Relaxed structures from a DFT study of interstitial Cu at the I2 stacking fault on (0001) in GaN (P63mc)

They can include metastable forms and reference structures, such as a clean host or a free molecule. Learned potentials proposed many of the starting structures, and made any amorphous part.

A guest at one site (CuGa120N120, charge +1), relaxed in r2SCAN:
241
Lattice="9.551 -5.5143 0 0 11.0286 0 -1.5918 -0.9191 25.9299" pbc="T T T"
N 4.776 -2.753 1.945
N 7.96 -2.753 1.944
N 0.001 0.004 1.947
N 3.184 0.004 1.947
N 6.368 0.004 1.944
N 1.593 2.761 1.945
N 4.776 2.761 1.944
N 7.96 2.761 1.945
N 0.001 5.518 1.944
N 3.184 5.518 1.944
N 6.368 5.518 1.944
N 1.593 8.276 1.947
Ga 6.368 -3.672 2.575
Ga 1.593 -0.915 2.579
Ga 4.777 -0.915 2.576
Ga 7.96 -0.915 2.576
Ga 0 1.843 2.576
Ga 3.185 1.843 2.576
Ga 6.368 1.842 2.575
Ga 1.593 4.6 2.575
Ga 4.776 4.599 2.576
Ga 7.959 4.599 2.576
Ga 0 7.356 2.576
Ga 3.185 7.356 2.576
N 6.369 -3.672 4.53
N 1.593 -0.915 4.538
N 4.779 -0.915 4.533
N 7.96 -0.915 4.531
N 0 1.844 4.533
N 3.185 1.844 4.533
N 6.368 1.842 4.53
N 1.593 4.6 4.53
N 4.776 4.599 4.531
N 7.957 4.599 4.533
N -0.001 7.355 4.533
N 3.186 7.355 4.533
Ga 4.778 -2.754 5.158
Ga 7.957 -2.751 5.161
Ga -0.004 0.007 5.157
Ga 3.189 0.007 5.157
Ga 6.371 0.006 5.161
Ga 1.593 2.764 5.158
Ga 4.779 2.763 5.161
Ga 7.958 2.76 5.158
Ga 0.001 5.515 5.161
Ga 3.184 5.515 5.161
Ga 6.365 5.52 5.161
Ga 1.593 8.27 5.157
N 4.78 -2.755 7.117
N 7.955 -2.75 7.119
N -0.008 0.009 7.119
N 3.193 0.009 7.119
N 6.373 0.007 7.119
N 1.593 2.766 7.117
N 4.781 2.764 7.119
N 7.956 2.759 7.117
N 0 5.513 7.119
N 3.185 5.513 7.119
N 6.363 5.521 7.119
N 1.593 8.266 7.119
Ga 1.593 -0.915 7.701
Ga 4.788 -0.92 7.736
Ga -0.001 1.855 7.736
Ga 3.186 1.855 7.736
Ga 7.948 4.595 7.736
Ga -0.009 7.349 7.736
Ga 3.194 7.349 7.736
Ga 6.37 -3.673 7.755
Ga 7.96 -0.915 7.754
Ga 6.366 1.841 7.755
Ga 1.593 4.602 7.755
Ga 4.776 4.599 7.754
N 1.593 -0.915 9.648
N 6.369 -3.672 9.716
N 4.807 -0.924 9.7
N 7.96 -0.915 9.713
N 6.367 1.842 9.716
N -0.006 1.873 9.7
N 3.192 1.873 9.7
N 1.593 4.6 9.716
N 4.776 4.599 9.713
N 7.93 4.59 9.7
N -0.022 7.335 9.7
N 3.208 7.335 9.7
Ga -0.091 0.057 10.271
Ga 3.276 0.057 10.271
Ga 1.593 8.169 10.271
Ga 4.781 -2.756 10.353
Ga 7.947 -2.74 10.356
Ga 6.385 0.009 10.356
Ga 1.593 2.767 10.353
Ga 4.789 2.774 10.356
Ga 7.955 2.759 10.353
Ga -0.004 5.501 10.357
Ga 3.189 5.501 10.357
Ga 6.351 5.523 10.356
Cu 1.592 -0.916 11.66
N 4.804 -2.769 12.311
N 7.959 -2.747 12.313
N -0.052 0.034 12.339
N 3.236 0.034 12.339
N 6.373 0.002 12.313
N 7.932 2.745 12.311
N 1.593 2.794 12.311
N 4.777 2.767 12.313
N -0.004 5.515 12.313
N 3.189 5.515 12.313
N 6.363 5.516 12.313
N 1.593 8.215 12.339
Ga 7.921 -4.569 12.981
Ga 3.277 -1.888 13.043
Ga 6.381 -1.828 12.967
Ga 4.815 0.946 12.981
Ga 7.959 0.909 12.967
Ga 1.592 1.031 13.043
Ga -0.011 3.688 12.967
Ga 3.196 3.688 12.967
Ga 6.355 3.686 12.967
Ga 1.592 6.392 12.981
Ga 4.777 6.423 12.967
Ga -0.092 9.141 13.043
N 7.952 -4.587 14.925
N 6.367 -1.832 14.916
N 4.784 0.927 14.925
N 7.962 0.923 14.916
N -0.001 3.678 14.916
N 3.186 3.678 14.916
N 6.369 3.683 14.916
N 1.592 6.429 14.925
N 4.774 6.437 14.916
N 3.192 -1.839 14.952
N 1.592 0.932 14.952
N -0.007 9.19 14.952
Ga 6.36 -3.668 15.575
Ga 1.592 -0.915 15.578
Ga 4.79 -0.906 15.586
Ga 7.96 -0.915 15.572
Ga -0.014 1.849 15.586
Ga 3.199 1.849 15.586
Ga 6.376 1.847 15.575
Ga 1.592 4.59 15.575
Ga 4.776 4.599 15.572
Ga 7.946 4.608 15.586
Ga 0.002 7.34 15.586
Ga 3.183 7.34 15.586
N 6.365 -3.671 17.517
N 1.592 -0.915 17.517
N 4.778 -0.913 17.523
N 7.96 -0.915 17.515
N -0.002 1.843 17.523
N 3.187 1.843 17.523
N 6.371 1.844 17.517
N 1.592 4.596 17.517
N 4.776 4.599 17.515
N 7.958 4.601 17.523
N 0.001 7.353 17.523
N 3.183 7.353 17.523
Ga 7.956 -4.589 18.169
Ga 3.185 -1.834 18.165
Ga 6.37 -1.834 18.167
Ga 1.592 0.924 18.165
Ga 4.78 0.925 18.169
Ga 7.959 0.922 18.167
Ga 0 3.682 18.167
Ga 3.185 3.682 18.167
Ga 6.366 3.68 18.167
Ga 1.592 6.433 18.169
Ga 4.777 6.436 18.167
Ga 0 9.194 18.165
N 7.959 -4.591 20.111
N 3.184 -1.834 20.108
N 6.369 -1.834 20.11
N 1.592 0.923 20.108
N 4.777 0.924 20.111
N 7.959 0.923 20.11
N 0 3.681 20.11
N 3.185 3.681 20.11
N 6.367 3.68 20.11
N 1.592 6.436 20.111
N 4.777 6.437 20.11
N 0.001 9.194 20.108
Ga 6.368 -3.672 20.754
Ga 1.592 -0.915 20.752
Ga 4.776 -0.915 20.752
Ga 7.96 -0.915 20.754
Ga 0.001 1.842 20.752
Ga 3.184 1.842 20.752
Ga 6.368 1.842 20.754
Ga 1.592 4.599 20.754
Ga 4.776 4.599 20.754
Ga 7.96 4.599 20.752
Ga 0 7.356 20.752
Ga 3.184 7.356 20.752
N 6.368 -3.672 22.7
N 1.592 -0.915 22.698
N 4.776 -0.915 22.698
N 7.96 -0.915 22.7
N 0.001 1.842 22.699
N 3.184 1.842 22.698
N 6.368 1.842 22.7
N 1.592 4.599 22.7
N 4.776 4.599 22.7
N 7.96 4.599 22.699
N 0.001 7.357 22.699
N 3.184 7.356 22.699
Ga 7.96 -4.592 23.338
Ga 3.184 -1.834 23.338
Ga 6.368 -1.834 23.338
Ga 1.592 0.923 23.338
Ga 4.776 0.923 23.338
Ga 7.96 0.923 23.339
Ga 0.001 3.68 23.338
Ga 3.184 3.68 23.338
Ga 6.368 3.68 23.339
Ga 1.592 6.438 23.338
Ga 4.776 6.437 23.338
Ga 0.001 9.195 23.338
N 7.96 -4.592 25.287
N 3.184 -1.834 25.287
N 6.368 -1.834 25.287
N 1.592 0.923 25.287
N 4.776 0.923 25.287
N 7.96 0.923 25.288
N 0.001 3.68 25.287
N 3.184 3.68 25.287
N 6.368 3.68 25.288
N 1.592 6.438 25.287
N 4.776 6.437 25.287
N 0.001 9.194 25.288
Ga 3.184 -3.672 25.923
Ga 6.368 -3.672 25.922
Ga -1.591 -0.915 25.924
Ga 1.592 -0.915 25.924
Ga 4.776 -0.915 25.922
Ga 0.001 1.842 25.923
Ga 3.184 1.842 25.922
Ga 6.368 1.842 25.923
Ga -1.591 4.599 25.922
Ga 1.593 4.599 25.922
Ga 4.776 4.599 25.922
Ga 0.001 7.357 25.924
